Relaxed point defects in Ba5Ge2N6 (C2/c)

Each is one defect in a periodic cell, named by the atoms that it adds and removes. Nearby atoms may have rearranged, and its site needn't be the most stable one. Unless it was free, the lattice is the bulk crystal's, which may come from another functional.

Mo in place of one Ge atom (Ba30Ge11MoN36, charge +2), loosely relaxed in r2SCAN:
78
Lattice="10.6468 0 -0.0289 5.3234 10.5339 -0.0144 -2.3608 0 14.0886" pbc="T T T"
Ba 10.035 5.408 0.041
Ba 4.739 1.906 0.071
Ba 4.729 8.896 0.063
N 8.287 0.649 0.828
N 2.925 4.126 0.84
N 8.251 7.642 0.779
Ge 8.078 2.616 1.036
Ge 13.402 6.103 1.013
Ge 8.072 9.599 1.003
N 4.372 6.7 1.74
N 9.683 10.235 1.684
N 9.686 3.231 1.75
N 6.557 3.133 2.046
N 11.887 6.607 2.028
N 6.562 10.094 2.044
Ba 11.786 4.083 2.917
Ba 6.479 0.553 2.958
Ba 6.507 7.542 2.96
Ba 9.99 0.797 3.348
Ba 4.682 4.364 3.385
Ba 10.053 7.837 3.476
Ba 3.012 0.517 3.922
Ba 8.259 4.069 4.007
Ba 13.629 7.579 3.986
N 13.542 10.159 4.934
N 2.809 3.071 5.031
N 8.235 6.62 4.959
N 5.094 6.65 5.248
N 10.398 10.214 5.209
N 10.461 3.141 5.296
Ge 12.014 9.616 5.916
Ge 6.72 6.088 5.959
Mo 1.378 2.543 6.086
N 1.346 0.613 6.232
N 6.635 4.102 6.228
N 11.885 7.662 6.176
Ba 4.845 1.872 6.943
Ba 4.694 8.903 6.922
Ba 10.024 5.445 6.974
Ba 8.708 1.633 7.143
Ba 8.888 8.669 7.102
Ba 3.62 5.199 7.154
N 7.038 6.432 7.826
N 12.292 9.979 7.799
N 1.651 3.086 7.859
Ge 6.914 4.471 8.105
Ge 12.208 7.992 8.05
Ge 1.582 0.856 8.16
N 3.224 0.445 8.807
N 8.526 3.872 8.816
N 3.194 7.419 8.769
N 0.04 0.41 9.046
N 5.389 3.945 9.094
N 10.701 7.448 9.055
Ba 5.336 6.528 10.019
Ba 10.642 9.994 10.049
Ba -0.031 2.964 10.094
Ba 3.611 2.718 10.642
Ba 8.908 6.223 10.598
Ba 3.592 9.714 10.63
Ba 7.125 2.984 11.08
Ba 1.802 6.47 11.052
Ba 7.139 10.021 11.13
N 7.057 0.41 12.011
N 1.728 3.92 12.028
N 7.056 7.47 11.992
N 9.252 3.814 12.32
N 3.919 7.331 12.297
N 3.938 0.309 12.352
Ge 5.554 0.928 13.037
Ge 0.216 4.432 13.042
Ge 5.528 7.946 12.999
N 10.698 6.396 13.228
N 5.325 9.916 13.224
N 5.374 2.899 13.253
Ba 8.888 1.62 13.959
Ba 3.567 5.148 13.952
Ba 8.891 8.635 13.988

Mo in place of one Ge atom (Ba30Ge11MoN36), loosely relaxed in r2SCAN:
78
Lattice="10.6468 0 -0.0289 5.3234 10.5339 -0.0144 -2.3608 0 14.0886" pbc="T T T"
Ba 10.021 5.446 0.02
Ba 4.757 8.926 0.038
Ba 4.727 1.902 0.122
N 3.001 4.163 0.765
N 8.3 7.692 0.835
N 8.167 0.669 0.852
Ge 8.066 2.644 1.007
Ge 13.393 6.13 0.965
Ge 8.075 9.657 1.081
N 9.708 3.221 1.656
N 4.336 6.773 1.7
N 9.66 10.281 1.813
N 6.611 3.254 2.04
N 11.86 6.547 1.994
N 6.522 10.127 2.04
Ba 11.874 3.951 2.731
Ba 6.465 7.58 2.965
Ba 6.343 0.705 3.134
Ba 9.883 0.744 3.266
Ba 4.75 4.4 3.453
Ba 10.043 7.873 3.456
Ba 8.391 4.06 4.006
Ba 13.539 7.51 4.031
Ba 2.745 0.472 4.214
N 2.961 3.063 4.904
N 8.242 6.601 4.917
N 13.469 10.136 4.924
N 10.516 2.788 5.131
N 5.094 6.619 5.174
N 10.361 10.223 5.316
Ge 6.718 6.067 5.905
Mo 1.469 3.138 5.957
Ge 11.99 9.63 5.994
N 6.644 4.087 6.166
N 11.93 7.692 6.254
N 6.822 10.331 6.433
Ba 4.71 8.874 6.87
Ba 4.683 1.896 7.001
Ba 10.015 5.663 6.981
Ba 8.803 1.603 7.092
Ba 8.751 8.72 7.119
Ba 3.688 5.324 7.189
N 1.769 2.743 7.737
N 6.915 6.406 7.782
N 12.353 9.97 7.889
Ge 1.572 0.719 8.043
Ge 6.918 4.449 8.054
Ge 12.236 7.992 8.118
N 8.554 3.896 8.755
N 3.185 0.413 8.947
N 3.208 7.4 8.875
N 0.002 0.491 9.083
N 5.426 3.909 9.089
N 10.742 7.396 9.126
Ba 0.077 3.041 9.921
Ba 5.373 6.506 10.068
Ba 10.579 9.947 10.075
Ba 3.513 9.754 10.469
Ba 3.628 2.69 10.648
Ba 8.932 6.229 10.654
Ba 7.168 2.932 11.007
Ba 1.852 6.507 11.109
Ba 7.066 10.093 11.115
N 7.019 0.393 12.044
N 1.753 3.941 11.989
N 7.073 7.517 12.022
N 9.278 3.798 12.266
N 3.891 0.334 12.372
N 3.961 7.37 12.356
Ge 5.513 0.938 13.045
Ge 0.231 4.437 12.988
Ge 5.56 8.009 13.051
N 5.365 2.917 13.214
N 10.645 6.409 13.181
N 5.378 9.97 13.298
Ba 8.884 1.615 13.882
Ba 3.554 5.143 13.975
Ba 8.876 8.706 14.024

Mo in place of one Ge atom (Ba30Ge11MoN36, charge +1, atomic moments summing to 0.4 μB), loosely relaxed in r2SCAN:
78
Lattice="10.6468 0 -0.0289 5.3234 10.5339 -0.0144 -2.3608 0 14.0886" pbc="T T T"
Ba 4.692 1.916 0.123
Ba 10.044 5.413 0.06
Ba 4.749 8.896 0.056
N 8.29 0.652 0.823
N 2.972 4.166 0.801
N 8.186 7.611 0.766
Ge 8.098 2.621 1.025
Ge 13.414 6.121 0.999
Ge 8.073 9.578 0.992
N 9.717 3.212 1.744
N 4.372 6.733 1.741
N 9.698 10.147 1.691
N 6.59 3.157 2.023
N 11.894 6.575 2.03
N 6.57 10.131 2.001
Ba 11.863 4.01 2.905
Ba 6.448 0.571 2.968
Ba 6.508 7.572 3.007
Ba 9.991 0.785 3.33
Ba 4.709 4.31 3.382
Ba 10.063 7.821 3.484
Ba 2.992 0.544 3.925
Ba 8.288 4.064 3.997
Ba 13.627 7.569 3.993
N 13.534 10.156 4.918
N 8.245 6.588 4.957
N 2.798 3.15 5.121
N 10.393 10.213 5.222
N 10.468 3.144 5.304
N 5.104 6.66 5.264
Ge 12.013 9.618 5.912
Ge 6.728 6.075 5.96
Mo 1.369 2.56 6.12
N 6.635 4.09 6.225
N 11.886 7.661 6.174
N 1.334 0.614 6.262
Ba 4.851 1.879 6.917
Ba 4.695 8.911 6.896
Ba 10.033 5.451 6.991
Ba 8.712 1.634 7.141
Ba 8.864 8.687 7.078
Ba 3.613 5.19 7.151
N 7.07 6.418 7.824
N 12.312 9.979 7.794
N 1.611 3.12 7.884
Ge 12.21 7.995 8.045
Ge 6.92 4.459 8.1
Ge 1.572 0.843 8.166
N 3.222 0.453 8.809
N 8.531 3.854 8.81
N 3.197 7.424 8.762
N 0.04 0.39 9.068
N 5.395 3.944 9.094
N 10.701 7.462 9.051
Ba 5.34 6.522 9.991
Ba 10.641 10.008 10.031
Ba -0.032 2.95 10.093
Ba 3.609 2.726 10.642
Ba 8.911 6.224 10.593
Ba 3.577 9.703 10.613
Ba 1.807 6.466 11.029
Ba 7.122 2.997 11.076
Ba 7.142 10.01 11.136
N 7.051 0.419 11.999
N 1.729 3.929 12.013
N 7.057 7.457 11.986
N 3.934 0.327 12.349
N 9.255 3.836 12.316
N 3.921 7.33 12.258
Ge 5.551 0.936 13.035
Ge 0.223 4.459 13.028
Ge 5.523 7.934 12.983
N 5.394 2.908 13.242
N 10.697 6.426 13.207
N 5.338 9.905 13.208
Ba 8.884 1.617 13.943
Ba 3.581 5.169 13.967
Ba 8.91 8.649 13.972
